Relaxed crystal structures

In2TeSe2 (R-3m), relaxed in r2SCAN:
{"group": "R-3m", "cell": {"a": 4.067, "c": 29.598}, "sites": [["Te", "3a", 0, 0, 0], ["In", "6c", 0, 0, 0.4029], ["Se", "6c", 0, 0, 0.2201]]}

Ho2InSe (Cmcm), relaxed in r2SCAN:
{"group": "Cmcm", "cell": {"a": 4.303, "b": 22.673, "c": 4.156}, "sites": [["Ho", "4c", 0, 0.0689, 0.25], ["Ho", "4c", 0, 0.3178, 0.25], ["In", "4c", 0, 0.4551, 0.25], ["Se", "4c", 0, 0.193, 0.25]]}

Ho2InSe (P4/nmm), relaxed in r2SCAN:
{"group": "P4/nmm", "origin": 2, "cell": {"a": 4.185, "c": 11.883}, "sites": [["Ho", "2c", 0.25, 0.25, 0.3444], ["Ho", "2c", 0.25, 0.25, 0.8639], ["In", "2c", 0.25, 0.25, 0.606], ["Se", "2c", 0.25, 0.25, 0.1054]]}
